Relaxed structures from a DFT study of CH2 adsorbed on bare C54-TiSi2(001)

They can include metastable forms and reference structures, such as a clean host or a free molecule. Learned potentials proposed many of the starting structures, and made any amorphous part.

A slab (1 C, 2 H, 64 Si and 32 Ti atoms), relaxed in r2SCAN+rVV10 with the first 48 atoms held:
99
Lattice="12.5473 0 0 -1.763 12.492 0 0 0 23" pbc="T T F"
Si 4.962 0.254 5
Ti 2.242 0.781 5
Si 12.07 1.307 5
Si 9.447 1.816 5
Ti 6.727 2.342 5
Si 4.008 2.869 5
Si 1.384 3.377 5
Ti 11.212 3.904 5
Si 8.493 4.43 5
Si 5.869 4.939 5
Ti 3.15 5.465 5
Si 0.43 5.992 5
Si 10.354 6.5 5
Ti 7.635 7.027 5
Si 4.915 7.553 5
Si 2.292 8.062 5
Ti -0.428 8.588 5
Si 9.4 9.115 5
Si 6.776 9.623 5
Ti 4.057 10.15 5
Si 1.337 10.676 5
Si -1.286 11.184 5
Ti 8.542 11.711 5
Si 5.822 12.238 5
Ti 0 0 7.127
Si 9.828 0.527 7.127
Si 7.204 1.035 7.127
Ti 4.485 1.562 7.127
Si 1.765 2.088 7.127
Si 11.689 2.596 7.127
Ti 8.97 3.123 7.127
Si 6.25 3.65 7.127
Si 3.627 4.158 7.127
Ti 0.907 4.684 7.127
Si 10.735 5.211 7.127
Si 8.112 5.719 7.127
Ti 5.392 6.246 7.127
Si 2.673 6.773 7.127
Si 0.049 7.281 7.127
Ti 9.877 7.808 7.127
Si 7.157 8.334 7.127
Si 4.534 8.842 7.127
Ti 1.815 9.369 7.127
Si -0.905 9.896 7.127
Si 9.019 10.404 7.127
Ti 6.299 10.931 7.127
Si 3.58 11.457 7.127
Si 0.956 11.965 7.127
Ti 11.643 6.255 9.246
Si 0.88 8.315 9.243
Ti 8.091 9.369 9.243
Ti 4.522 12.479 9.235
Si 3.538 0.566 9.283
Si 0.918 1.064 9.26
Ti 10.77 1.552 9.339
Si 8.078 2.053 9.261
Si 5.437 2.536 9.285
Ti 2.69 3.13 9.302
Si -0.067 3.704 9.286
Si 9.859 4.196 9.256
Ti 7.171 4.68 9.339
Si 4.458 5.186 9.293
Si 1.857 5.695 9.289
Si 8.926 6.824 9.294
Si 6.328 7.313 9.272
Ti 3.604 7.814 9.33
Si 10.815 8.796 9.284
Si 5.363 9.937 9.282
Si 2.745 10.413 9.269
Ti 0.032 10.936 9.345
Si 9.885 11.416 9.258
Si 7.249 11.911 9.286
Si 11.27 0.008 11.393
Ti 8.601 0.729 11.387
Si 3.347 1.817 11.41
Ti 0.309 2.355 11.379
Si 10.229 3.076 11.372
Si 7.723 3.174 11.39
Ti 5.124 3.876 11.371
Si 1.885 4.393 11.408
Ti 9.366 5.506 11.399
Si 6.76 6.225 11.45
Si 4.335 6.446 11.373
Ti 1.404 7.034 11.373
Si 11.251 7.472 11.446
Ti 5.819 8.67 11.393
Si 3.105 9.281 11.402
Si 0.564 9.435 11.371
Ti 10.416 10.094 11.392
Si 4.939 11.279 11.441
Ti 2.215 11.728 11.383
Si -0.504 12.448 11.391
Si 5.908 1.15 11.467
Si -0.487 5.128 11.518
Si 8.502 8.202 11.472
Si 7.716 10.575 11.461
C 3.085 5.472 12.495
H 3.573 4.797 13.224
H 2.568 6.162 13.204

A slab (1 C, 2 H, 64 Si and 32 Ti atoms), relaxed in r2SCAN+rVV10 with the first 48 atoms held:
99
Lattice="12.5473 0 0 -1.763 12.492 0 0 0 23" pbc="T T F"
Si 4.962 0.254 5
Ti 2.242 0.781 5
Si 12.07 1.307 5
Si 9.447 1.816 5
Ti 6.727 2.342 5
Si 4.008 2.869 5
Si 1.384 3.377 5
Ti 11.212 3.904 5
Si 8.493 4.43 5
Si 5.869 4.939 5
Ti 3.15 5.465 5
Si 0.43 5.992 5
Si 10.354 6.5 5
Ti 7.635 7.027 5
Si 4.915 7.553 5
Si 2.292 8.062 5
Ti -0.428 8.588 5
Si 9.4 9.115 5
Si 6.776 9.623 5
Ti 4.057 10.15 5
Si 1.337 10.676 5
Si -1.286 11.184 5
Ti 8.542 11.711 5
Si 5.822 12.238 5
Ti 0 0 7.127
Si 9.828 0.527 7.127
Si 7.204 1.035 7.127
Ti 4.485 1.562 7.127
Si 1.765 2.088 7.127
Si 11.689 2.596 7.127
Ti 8.97 3.123 7.127
Si 6.25 3.65 7.127
Si 3.627 4.158 7.127
Ti 0.907 4.684 7.127
Si 10.735 5.211 7.127
Si 8.112 5.719 7.127
Ti 5.392 6.246 7.127
Si 2.673 6.773 7.127
Si 0.049 7.281 7.127
Ti 9.877 7.808 7.127
Si 7.157 8.334 7.127
Si 4.534 8.842 7.127
Ti 1.815 9.369 7.127
Si -0.905 9.896 7.127
Si 9.019 10.404 7.127
Ti 6.299 10.931 7.127
Si 3.58 11.457 7.127
Si 0.956 11.965 7.127
Ti 6.278 0.005 9.245
Ti 8.083 9.365 9.245
Si 3.535 0.579 9.293
Si 0.915 1.046 9.259
Ti 10.763 1.549 9.33
Si 8.058 2.046 9.259
Si 5.436 2.55 9.285
Ti 2.681 3.123 9.266
Si -0.028 3.704 9.321
Si 9.881 4.165 9.274
Ti 7.181 4.685 9.344
Si 4.48 5.204 9.274
Si 1.841 5.665 9.32
Ti -0.867 6.246 9.266
Si 8.926 6.821 9.284
Si 6.303 7.324 9.259
Ti 3.598 7.82 9.33
Si 0.9 8.323 9.258
Si 10.826 8.79 9.293
Si 5.352 9.949 9.292
Si 2.732 10.447 9.255
Ti 0.025 10.931 9.321
Si 9.867 11.415 9.255
Si 7.246 11.912 9.292
Si 11.273 0.046 11.372
Ti 8.606 0.729 11.398
Si 5.843 1.21 11.446
Si 3.192 1.901 11.449
Ti 0.376 2.312 11.377
Si 10.282 3.044 11.437
Si 7.768 3.17 11.386
Ti 5.054 3.878 11.391
Si 2.461 4.359 11.448
Si -0.646 5.011 11.448
Ti 9.306 5.491 11.39
Si 6.593 6.2 11.386
Si 4.08 6.325 11.436
Ti 1.437 7.056 11.376
Si 11.168 7.471 11.447
Si 8.519 8.16 11.445
Ti 5.758 8.641 11.399
Si 3.089 9.322 11.373
Si 0.575 9.475 11.382
Ti 10.404 10.106 11.399
Ti 2.195 11.756 11.399
Si -0.525 12.385 11.382
Si 7.67 10.537 11.469
Si 4.93 11.325 11.47
C 0.908 4.691 12.569
H 0.687 3.878 13.291
H 1.133 5.509 13.285

A slab (1 C, 2 H, 64 Si and 32 Ti atoms), relaxed in r2SCAN+rVV10 with the first 48 atoms held:
99
Lattice="12.5473 0 0 -1.763 12.492 0 0 0 23" pbc="T T F"
Si 4.962 0.254 5
Ti 2.242 0.781 5
Si 12.07 1.307 5
Si 9.447 1.816 5
Ti 6.727 2.342 5
Si 4.008 2.869 5
Si 1.384 3.377 5
Ti 11.212 3.904 5
Si 8.493 4.43 5
Si 5.869 4.939 5
Ti 3.15 5.465 5
Si 0.43 5.992 5
Si 10.354 6.5 5
Ti 7.635 7.027 5
Si 4.915 7.553 5
Si 2.292 8.062 5
Ti -0.428 8.588 5
Si 9.4 9.115 5
Si 6.776 9.623 5
Ti 4.057 10.15 5
Si 1.337 10.676 5
Si -1.286 11.184 5
Ti 8.542 11.711 5
Si 5.822 12.238 5
Ti 0 0 7.127
Si 9.828 0.527 7.127
Si 7.204 1.035 7.127
Ti 4.485 1.562 7.127
Si 1.765 2.088 7.127
Si 11.689 2.596 7.127
Ti 8.97 3.123 7.127
Si 6.25 3.65 7.127
Si 3.627 4.158 7.127
Ti 0.907 4.684 7.127
Si 10.735 5.211 7.127
Si 8.112 5.719 7.127
Ti 5.392 6.246 7.127
Si 2.673 6.773 7.127
Si 0.049 7.281 7.127
Ti 9.877 7.808 7.127
Si 7.157 8.334 7.127
Si 4.534 8.842 7.127
Ti 1.815 9.369 7.127
Si -0.905 9.896 7.127
Si 9.019 10.404 7.127
Ti 6.299 10.931 7.127
Si 3.58 11.457 7.127
Si 0.956 11.965 7.127
Ti 6.273 0 9.243
Si 8.055 2.055 9.244
Ti 2.701 3.138 9.246
Ti -0.878 6.243 9.233
Si 2.727 10.435 9.244
Si 3.55 0.589 9.284
Si 0.871 1.069 9.306
Ti 10.754 1.55 9.346
Si 5.437 2.552 9.283
Si -0.042 3.705 9.281
Si 9.886 4.163 9.272
Ti 7.181 4.685 9.34
Si 4.486 5.18 9.258
Si 1.849 5.682 9.287
Si 8.935 6.805 9.288
Si 6.301 7.31 9.261
Ti 3.604 7.803 9.343
Si 0.902 8.322 9.268
Si 10.823 8.777 9.279
Ti 8.095 9.358 9.255
Si 5.35 9.941 9.289
Si 9.915 11.44 9.323
Si 7.23 11.908 9.286
Ti 0.02 10.947 9.368
Si 1.509 0.089 11.424
Ti 8.526 0.74 11.375
Si 5.778 1.206 11.427
Ti 0.433 2.459 11.409
Si 10.247 3.028 11.4
Si 7.72 3.173 11.364
Ti 5.019 3.859 11.387
Si 2.271 4.364 11.44
Si -0.437 5.048 11.436
Ti 9.343 5.479 11.391
Si 6.66 6.199 11.395
Si 4.125 6.284 11.394
Ti 1.44 7.004 11.389
Si 11.23 7.407 11.442
Si 8.496 8.12 11.448
Ti 5.765 8.63 11.39
Si 3.069 9.322 11.367
Si 0.544 9.442 11.4
Ti 10.354 9.998 11.381
Si 4.974 11.276 11.432
Ti 2.224 11.743 11.37
Si 9.247 12.442 11.434
Si 3.134 1.975 11.492
Si 7.678 10.492 11.527
C -0.028 0.239 12.604
H -0.174 1.228 13.123
H -1.692 12.063 13.469

A slab (1 C, 2 H, 64 Si and 32 Ti atoms), relaxed in r2SCAN+rVV10 with the first 48 atoms held:
99
Lattice="12.5473 0 0 -1.763 12.492 0 0 0 23" pbc="T T F"
Si 4.962 0.254 5
Ti 2.242 0.781 5
Si 12.07 1.307 5
Si 9.447 1.816 5
Ti 6.727 2.342 5
Si 4.008 2.869 5
Si 1.384 3.377 5
Ti 11.212 3.904 5
Si 8.493 4.43 5
Si 5.869 4.939 5
Ti 3.15 5.465 5
Si 0.43 5.992 5
Si 10.354 6.5 5
Ti 7.635 7.027 5
Si 4.915 7.553 5
Si 2.292 8.062 5
Ti -0.428 8.588 5
Si 9.4 9.115 5
Si 6.776 9.623 5
Ti 4.057 10.15 5
Si 1.337 10.676 5
Si -1.286 11.184 5
Ti 8.542 11.711 5
Si 5.822 12.238 5
Ti 0 0 7.127
Si 9.828 0.527 7.127
Si 7.204 1.035 7.127
Ti 4.485 1.562 7.127
Si 1.765 2.088 7.127
Si 11.689 2.596 7.127
Ti 8.97 3.123 7.127
Si 6.25 3.65 7.127
Si 3.627 4.158 7.127
Ti 0.907 4.684 7.127
Si 10.735 5.211 7.127
Si 8.112 5.719 7.127
Ti 5.392 6.246 7.127
Si 2.673 6.773 7.127
Si 0.049 7.281 7.127
Ti 9.877 7.808 7.127
Si 7.157 8.334 7.127
Si 4.534 8.842 7.127
Ti 1.815 9.369 7.127
Si -0.905 9.896 7.127
Si 9.019 10.404 7.127
Ti 6.299 10.931 7.127
Si 3.58 11.457 7.127
Si 0.956 11.965 7.127
Si 0.914 1.069 9.243
Ti 2.696 3.124 9.243
Si 4.479 5.179 9.244
Ti 8.084 9.373 9.233
Ti 4.506 12.477 9.247
Si 3.532 0.571 9.283
Ti 10.763 1.573 9.346
Si 8.098 2.054 9.306
Si 5.42 2.534 9.284
Si -0.024 3.707 9.286
Si 9.839 4.175 9.324
Si 1.857 5.674 9.289
Ti 11.66 6.258 9.254
Si 8.931 6.838 9.279
Si 6.305 7.294 9.268
Ti 3.602 7.812 9.342
Si 0.905 8.304 9.26
Si 10.818 8.811 9.288
Si 5.357 9.933 9.287
Si 2.72 10.435 9.258
Ti 0.026 10.93 9.341
Si 9.868 11.453 9.272
Si 7.249 11.909 9.281
Ti 7.186 4.668 9.369
Si 11.268 0.094 11.4
Ti 8.534 0.662 11.409
Si 3.193 1.919 11.427
Ti 0.445 2.384 11.375
Si 7.461 3.034 11.424
Si 10.509 3.175 11.435
Ti 4.984 3.873 11.37
Si 2.234 4.338 11.433
Ti 9.4 5.619 11.382
Si 6.663 6.174 11.399
Si 4.137 6.294 11.367
Ti 1.442 6.985 11.39
Si 11.259 7.495 11.448
Si 8.522 8.21 11.443
Ti 5.766 8.611 11.39
Si 3.082 9.331 11.394
Si 0.547 9.416 11.395
Ti 10.411 10.136 11.391
Si 7.645 10.566 11.437
Si 4.932 11.25 11.441
Ti 2.186 11.756 11.388
Si -0.515 12.442 11.364
Si 5.833 1.15 11.491
Si -0.471 5.124 11.527
C 9 2.877 12.602
H 9.148 1.887 13.118
H 8.901 3.542 13.468

A slab (1 C, 2 H, 64 Si and 32 Ti atoms), relaxed in rev-vdW-DF2 with the first 48 atoms held:
99
Lattice="12.6175 0 0 -1.7729 12.5619 0 0 0 23.1288" pbc="T T F"
Si 4.99 0.255 5.028
Ti 2.255 0.785 5.028
Si 12.138 1.314 5.028
Si 9.5 1.826 5.028
Ti 6.765 2.355 5.028
Si 4.03 2.885 5.028
Si 1.392 3.396 5.028
Ti 11.275 3.926 5.028
Si 8.541 4.455 5.028
Si 5.902 4.967 5.028
Ti 3.168 5.496 5.028
Si 0.432 6.026 5.028
Si 10.412 6.536 5.028
Ti 7.678 7.066 5.028
Si 4.942 7.595 5.028
Si 2.305 8.107 5.028
Ti -0.43 8.636 5.028
Si 9.453 9.166 5.028
Si 6.814 9.677 5.028
Ti 4.08 10.207 5.028
Si 1.344 10.736 5.028
Si -1.293 11.247 5.028
Ti 8.59 11.777 5.028
Si 5.855 12.306 5.028
Ti 0 0 7.167
Si 9.883 0.53 7.167
Si 7.244 1.041 7.167
Ti 4.51 1.571 7.167
Si 1.775 2.1 7.167
Si 11.755 2.611 7.167
Ti 9.02 3.141 7.167
Si 6.285 3.67 7.167
Si 3.647 4.181 7.167
Ti 0.912 4.71 7.167
Si 10.795 5.24 7.167
Si 8.157 5.751 7.167
Ti 5.422 6.281 7.167
Si 2.688 6.811 7.167
Si 0.049 7.322 7.167
Ti 9.932 7.852 7.167
Si 7.197 8.381 7.167
Si 4.559 8.892 7.167
Ti 1.825 9.421 7.167
Si -0.91 9.951 7.167
Si 9.069 10.462 7.167
Ti 6.334 10.992 7.167
Si 3.6 11.521 7.167
Si 0.961 12.032 7.167
Si 3.566 0.568 9.334
Si 0.918 1.069 9.311
Si 8.129 2.068 9.313
Si 5.465 2.55 9.329
Si -0.063 3.721 9.332
Si 9.912 4.213 9.308
Si 4.489 5.215 9.348
Si 1.861 5.726 9.344
Ti 11.71 6.289 9.298
Si 8.985 6.859 9.344
Si 6.364 7.345 9.324
Si 0.891 8.369 9.295
Si 10.867 8.849 9.335
Ti 8.136 9.422 9.296
Si 5.399 9.988 9.332
Si 2.754 10.465 9.323
Si 9.944 11.488 9.312
Si 7.281 11.981 9.335
Ti 4.545 12.548 9.289
Ti 10.829 1.56 9.383
Ti 2.709 3.149 9.35
Ti 7.211 4.705 9.384
Ti 3.625 7.856 9.373
Ti 0.031 11 9.389
Ti 8.642 0.742 11.442
Ti 0.326 2.369 11.432
Si 10.301 3.078 11.438
Ti 5.146 3.887 11.421
Si 4.343 6.496 11.436
Ti 1.403 7.076 11.428
Ti 5.857 8.705 11.445
Si 0.557 9.508 11.438
Ti 10.467 10.159 11.447
Ti 2.232 11.791 11.436
Si 11.33 0.032 11.46
Si 5.928 1.165 11.528
Si 3.34 1.834 11.485
Si 7.77 3.215 11.454
Si 1.93 4.406 11.478
Ti 9.429 5.531 11.451
Si 6.792 6.227 11.517
Si 11.305 7.518 11.509
Si 8.56 8.238 11.534
Si 3.119 9.311 11.471
Si 7.738 10.649 11.521
Si 4.984 11.329 11.502
Si -0.497 12.509 11.454
Si -0.474 5.138 11.576
C 3.069 5.555 12.568
H 2.495 6.285 13.215
H 3.547 4.946 13.365

A slab (1 C, 2 H, 64 Si and 32 Ti atoms), relaxed in vdW-DF2 with the first 48 atoms held:
99
Lattice="12.8861 0 0 -1.8106 12.8293 0 0 0 23.621" pbc="T T F"
Si 5.096 0.261 5.135
Ti 2.303 0.802 5.135
Si 12.396 1.342 5.135
Si 9.702 1.865 5.135
Ti 6.909 2.405 5.135
Si 4.116 2.946 5.135
Si 1.421 3.468 5.135
Ti 11.515 4.009 5.135
Si 8.722 4.55 5.135
Si 6.028 5.072 5.135
Ti 3.235 5.613 5.135
Si 0.442 6.154 5.135
Si 10.634 6.676 5.135
Ti 7.841 7.217 5.135
Si 5.048 7.757 5.135
Si 2.354 8.28 5.135
Ti -0.44 8.82 5.135
Si 9.654 9.361 5.135
Si 6.959 9.883 5.135
Ti 4.166 10.424 5.135
Si 1.373 10.964 5.135
Si -1.321 11.486 5.135
Ti 8.773 12.027 5.135
Si 5.979 12.568 5.135
Ti 0 0 7.319
Si 10.093 0.541 7.319
Si 7.399 1.063 7.319
Ti 4.606 1.604 7.319
Si 1.813 2.144 7.319
Si 12.005 2.666 7.319
Ti 9.212 3.207 7.319
Si 6.419 3.749 7.319
Si 3.725 4.27 7.319
Ti 0.931 4.811 7.319
Si 11.025 5.352 7.319
Si 8.331 5.873 7.319
Ti 5.538 6.415 7.319
Si 2.745 6.956 7.319
Si 0.05 7.478 7.319
Ti 10.144 8.019 7.319
Si 7.35 8.559 7.319
Si 4.656 9.081 7.319
Ti 1.864 9.622 7.319
Si -0.929 10.163 7.319
Si 9.262 10.685 7.319
Ti 6.469 11.226 7.319
Si 3.677 11.766 7.319
Si 0.982 12.288 7.319
Si 5.571 2.697 9.405
Si -0.05 3.78 9.393
Si 3.653 0.531 9.452
Si 0.873 1.168 9.461
Ti 11.085 1.53 9.537
Si 8.193 2.198 9.533
Si 10.186 4.165 9.504
Ti 7.377 4.839 9.493
Si 1.966 5.84 9.521
Ti -0.883 6.418 9.529
Si 9.333 6.914 9.473
Si 6.432 7.508 9.475
Si 0.887 8.608 9.472
Si 11.085 9.005 9.544
Si 5.528 10.219 9.476
Si 2.788 10.623 9.488
Si 10.04 11.741 9.548
Ti 6.378 0.045 9.572
Ti 2.749 3.196 9.592
Ti 3.732 7.996 9.555
Ti 8.299 9.622 9.625
Ti -0.019 11.321 9.636
Si 7.442 12.261 9.586
Si 4.592 5.349 9.65
Si 7.873 7.081 11.396
Si 1.97 0.709 11.62
Si 4.346 1.755 11.554
Ti 0.104 2.619 11.579
Ti 5.592 3.938 11.571
Ti 9.94 5.509 11.581
Ti 1.539 7.288 11.57
Ti 5.914 8.842 11.613
Ti 2.296 11.974 11.586
Si 12.397 0.045 11.693
Ti 8.495 0.872 11.653
Si 1.839 4.671 11.729
Si 3.121 9.495 11.668
Si 0.557 9.723 11.658
Ti 10.598 10.292 11.67
Si 4.964 11.291 11.666
Si 10.362 2.798 11.75
Si 8.13 3.558 11.759
Si 4.641 6.452 11.896
Si 11.707 7.848 11.866
Si 7.537 11.242 11.881
Si -0.412 5.623 12.179
Si 8.409 9.195 12.54
Si 6.101 0.529 12.678
C 3.01 5.831 12.841
H 2.481 6.658 13.388
H 3.316 5.197 13.679

A slab (1 C, 2 H, 64 Si and 32 Ti atoms), relaxed in optB88-vdW with the first 48 atoms held:
99
Lattice="12.6778 0 0 -1.7814 12.6219 0 0 0 23.2392" pbc="T T F"
Si 5.014 0.257 5.052
Ti 2.265 0.789 5.052
Si 12.195 1.321 5.052
Si 9.545 1.835 5.052
Ti 6.797 2.366 5.052
Si 4.05 2.899 5.052
Si 1.398 3.412 5.052
Ti 11.329 3.945 5.052
Si 8.581 4.476 5.052
Si 5.93 4.99 5.052
Ti 3.183 5.522 5.052
Si 0.434 6.054 5.052
Si 10.462 6.568 5.052
Ti 7.714 7.1 5.052
Si 4.966 7.632 5.052
Si 2.316 8.146 5.052
Ti -0.433 8.677 5.052
Si 9.498 9.21 5.052
Si 6.847 9.723 5.052
Ti 4.099 10.256 5.052
Si 1.351 10.787 5.052
Si -1.299 11.3 5.052
Ti 8.631 11.833 5.052
Si 5.883 12.365 5.052
Ti 0 0 7.201
Si 9.93 0.532 7.201
Si 7.279 1.046 7.201
Ti 4.532 1.578 7.201
Si 1.783 2.11 7.201
Si 11.811 2.623 7.201
Ti 9.063 3.156 7.201
Si 6.315 3.688 7.201
Si 3.665 4.201 7.201
Ti 0.916 4.733 7.201
Si 10.847 5.265 7.201
Si 8.196 5.779 7.201
Ti 5.448 6.311 7.201
Si 2.701 6.843 7.201
Si 0.049 7.357 7.201
Ti 9.98 7.889 7.201
Si 7.231 8.421 7.201
Si 4.581 8.934 7.201
Ti 1.834 9.466 7.201
Si -0.914 9.999 7.201
Si 9.113 10.512 7.201
Ti 6.364 11.045 7.201
Si 3.617 11.576 7.201
Si 0.966 12.089 7.201
Ti 11.761 6.324 9.332
Si 0.891 8.414 9.329
Ti 8.172 9.468 9.33
Ti 4.571 12.603 9.329
Si 3.576 0.578 9.366
Si 0.931 1.08 9.363
Ti 10.89 1.562 9.427
Si 8.181 2.067 9.356
Si 5.495 2.557 9.358
Ti 2.72 3.166 9.407
Si -0.062 3.744 9.364
Si 9.954 4.232 9.35
Ti 7.245 4.729 9.426
Si 4.505 5.234 9.398
Si 1.881 5.746 9.385
Si 9.022 6.903 9.391
Si 6.393 7.383 9.362
Ti 3.643 7.894 9.428
Si 10.915 8.887 9.372
Si 5.425 10.04 9.357
Si 2.762 10.513 9.36
Ti 0.028 11.057 9.442
Si 9.992 11.542 9.354
Si 7.319 12.032 9.371
Ti 5.295 3.923 11.441
Si 11.408 0.006 11.516
Ti 8.681 0.728 11.475
Si 3.572 1.854 11.519
Ti 0.288 2.391 11.466
Si 10.351 3.108 11.49
Si 7.859 3.207 11.51
Si 1.873 4.468 11.54
Ti 9.475 5.562 11.482
Si 4.377 6.486 11.499
Ti 1.413 7.118 11.452
Ti 5.859 8.752 11.466
Si 3.103 9.38 11.521
Si 0.552 9.531 11.483
Ti 10.515 10.194 11.477
Ti 2.22 11.847 11.456
Si -0.496 12.606 11.524
Si 6.836 6.302 11.574
Si 11.366 7.553 11.568
Si 8.553 8.332 11.619
Si 7.783 10.701 11.575
Si 4.976 11.338 11.553
Si 6.015 1.043 11.668
Si -0.496 5.232 11.659
C 3.037 5.622 12.626
H 2.485 6.383 13.25
H 3.478 4.999 13.424

A slab (1 C, 2 H, 64 Si and 32 Ti atoms), relaxed in RPBE with the first 48 atoms held:
99
Lattice="12.7079 0 0 -1.7856 12.6519 0 0 0 23.2944" pbc="T T F"
Si 5.026 0.257 5.064
Ti 2.271 0.791 5.064
Si 12.225 1.324 5.064
Si 9.568 1.839 5.064
Ti 6.813 2.372 5.064
Si 4.059 2.906 5.064
Si 1.402 3.42 5.064
Ti 11.355 3.954 5.064
Si 8.602 4.487 5.064
Si 5.944 5.002 5.064
Ti 3.19 5.535 5.064
Si 0.435 6.069 5.064
Si 10.486 6.583 5.064
Ti 7.733 7.117 5.064
Si 4.978 7.65 5.064
Si 2.321 8.165 5.064
Ti -0.433 8.698 5.064
Si 9.52 9.232 5.064
Si 6.863 9.746 5.064
Ti 4.109 10.28 5.064
Si 1.354 10.813 5.064
Si -1.302 11.327 5.064
Ti 8.651 11.861 5.064
Si 5.896 12.395 5.064
Ti 0 0 7.218
Si 9.954 0.534 7.218
Si 7.296 1.048 7.218
Ti 4.542 1.582 7.218
Si 1.788 2.115 7.218
Si 11.839 2.629 7.218
Ti 9.085 3.163 7.218
Si 6.33 3.697 7.218
Si 3.673 4.211 7.218
Ti 0.919 4.744 7.218
Si 10.872 5.278 7.218
Si 8.216 5.792 7.218
Ti 5.461 6.326 7.218
Si 2.707 6.86 7.218
Si 0.05 7.374 7.218
Ti 10.003 7.908 7.218
Si 7.249 8.441 7.218
Si 4.592 8.955 7.218
Ti 1.838 9.489 7.218
Si -0.917 10.023 7.218
Si 9.134 10.537 7.218
Ti 6.38 11.071 7.218
Si 3.626 11.604 7.218
Si 0.968 12.118 7.218
Ti 4.581 12.635 9.35
Si 3.588 0.568 9.397
Si 0.929 1.077 9.379
Ti 10.911 1.571 9.449
Si 8.189 2.077 9.378
Si 5.511 2.562 9.395
Ti 2.727 3.175 9.432
Si -0.066 3.753 9.405
Si 9.986 4.245 9.373
Ti 7.263 4.737 9.449
Si 4.516 5.252 9.422
Si 1.88 5.775 9.411
Ti 11.79 6.338 9.359
Si 9.04 6.911 9.415
Si 6.41 7.4 9.392
Ti 3.65 7.91 9.445
Si 0.889 8.433 9.357
Si 10.946 8.916 9.404
Ti 8.192 9.49 9.358
Si 5.432 10.059 9.401
Si 2.778 10.541 9.387
Si 10.01 11.568 9.378
Si 7.341 12.066 9.405
Ti 0.03 11.082 9.451
Si 11.42 0.027 11.535
Ti 8.706 0.745 11.529
Ti 0.335 2.39 11.514
Si 10.386 3.108 11.511
Si 7.842 3.229 11.526
Ti 5.213 3.908 11.497
Ti 9.494 5.571 11.536
Si 4.375 6.527 11.531
Ti 1.387 7.139 11.507
Ti 5.896 8.767 11.532
Si 3.134 9.384 11.541
Si 0.555 9.581 11.505
Ti 10.533 10.231 11.535
Ti 2.256 11.872 11.518
Si -0.493 12.605 11.532
Si 5.987 1.171 11.604
Si 3.409 1.82 11.552
Si 1.906 4.482 11.565
Si 6.839 6.281 11.591
Si 11.369 7.576 11.581
Si 8.62 8.296 11.609
Si 7.788 10.726 11.596
Si 5.026 11.409 11.577
Si -0.5 5.186 11.655
C 3.076 5.611 12.684
H 2.53 6.351 13.334
H 3.534 4.973 13.465

The free adsorbate (1 C and 2 H atoms, net moment 2 μB), relaxed in optB88-vdW:
3
pbc="F F F"
C -0.162 -0.207 -0.085
H -0.627 0.391 0.686
H 0.789 -0.184 -0.601

A slab (64 Si and 32 Ti atoms), relaxed in vdW-DF2 with the first 48 atoms held:
96
Lattice="12.8861 0 0 -1.8106 12.8293 0 0 0 23.621" pbc="T T F"
Si 5.096 0.261 5.135
Ti 2.303 0.802 5.135
Si 12.396 1.342 5.135
Si 9.702 1.865 5.135
Ti 6.909 2.405 5.135
Si 4.116 2.946 5.135
Si 1.421 3.468 5.135
Ti 11.515 4.009 5.135
Si 8.722 4.55 5.135
Si 6.028 5.072 5.135
Ti 3.235 5.613 5.135
Si 0.442 6.154 5.135
Si 10.634 6.676 5.135
Ti 7.841 7.217 5.135
Si 5.048 7.757 5.135
Si 2.354 8.28 5.135
Ti -0.44 8.82 5.135
Si 9.654 9.361 5.135
Si 6.959 9.883 5.135
Ti 4.166 10.424 5.135
Si 1.373 10.964 5.135
Si -1.321 11.486 5.135
Ti 8.773 12.027 5.135
Si 5.979 12.568 5.135
Ti 0 0 7.319
Si 10.093 0.541 7.319
Si 7.399 1.063 7.319
Ti 4.606 1.604 7.319
Si 1.813 2.144 7.319
Si 12.005 2.666 7.319
Ti 9.212 3.207 7.319
Si 6.419 3.749 7.319
Si 3.725 4.27 7.319
Ti 0.931 4.811 7.319
Si 11.025 5.352 7.319
Si 8.331 5.873 7.319
Ti 5.538 6.415 7.319
Si 2.745 6.956 7.319
Si 0.05 7.478 7.319
Ti 10.144 8.019 7.319
Si 7.35 8.559 7.319
Si 4.656 9.081 7.319
Ti 1.864 9.622 7.319
Si -0.929 10.163 7.319
Si 9.262 10.685 7.319
Ti 6.469 11.226 7.319
Si 3.677 11.766 7.319
Si 0.982 12.288 7.319
Si 5.571 2.697 9.444
Si -0.027 3.794 9.399
Si 3.67 0.532 9.454
Si 0.852 1.17 9.467
Si 8.194 2.2 9.548
Si 10.192 4.173 9.496
Ti 7.378 4.833 9.496
Si 4.625 5.361 9.545
Si 1.9 5.835 9.483
Ti -0.872 6.415 9.531
Si 9.341 6.893 9.475
Si 6.409 7.478 9.5
Si 0.889 8.622 9.485
Si 11.096 9.008 9.549
Si 5.529 10.213 9.49
Si 2.798 10.642 9.48
Ti 6.386 0.047 9.593
Ti 11.07 1.541 9.552
Ti 2.742 3.188 9.583
Ti 3.712 8.008 9.558
Ti 8.305 9.601 9.631
Ti -0.012 11.321 9.64
Si 10.05 11.754 9.557
Si 7.441 12.251 9.582
Si 7.887 7.034 11.395
Si 2.029 0.765 11.594
Si 4.457 1.731 11.567
Ti 0.141 2.678 11.585
Ti 5.369 4.045 11.6
Ti 9.999 5.492 11.592
Ti 1.607 7.303 11.552
Ti 5.907 8.813 11.628
Ti 2.324 11.986 11.598
Si 12.437 0.076 11.691
Ti 8.54 0.848 11.663
Si 8.009 3.528 11.704
Si 2.227 4.748 11.656
Si 3.111 9.518 11.661
Si 0.549 9.736 11.668
Ti 10.6 10.294 11.671
Si 4.987 11.263 11.692
Si 10.324 2.828 11.757
Si 4.337 6.431 11.769
Si 11.735 7.785 11.911
Si 7.572 11.207 11.871
Si -0.252 5.604 12.155
Si 8.42 9.152 12.533
Si 6.171 0.467 12.727
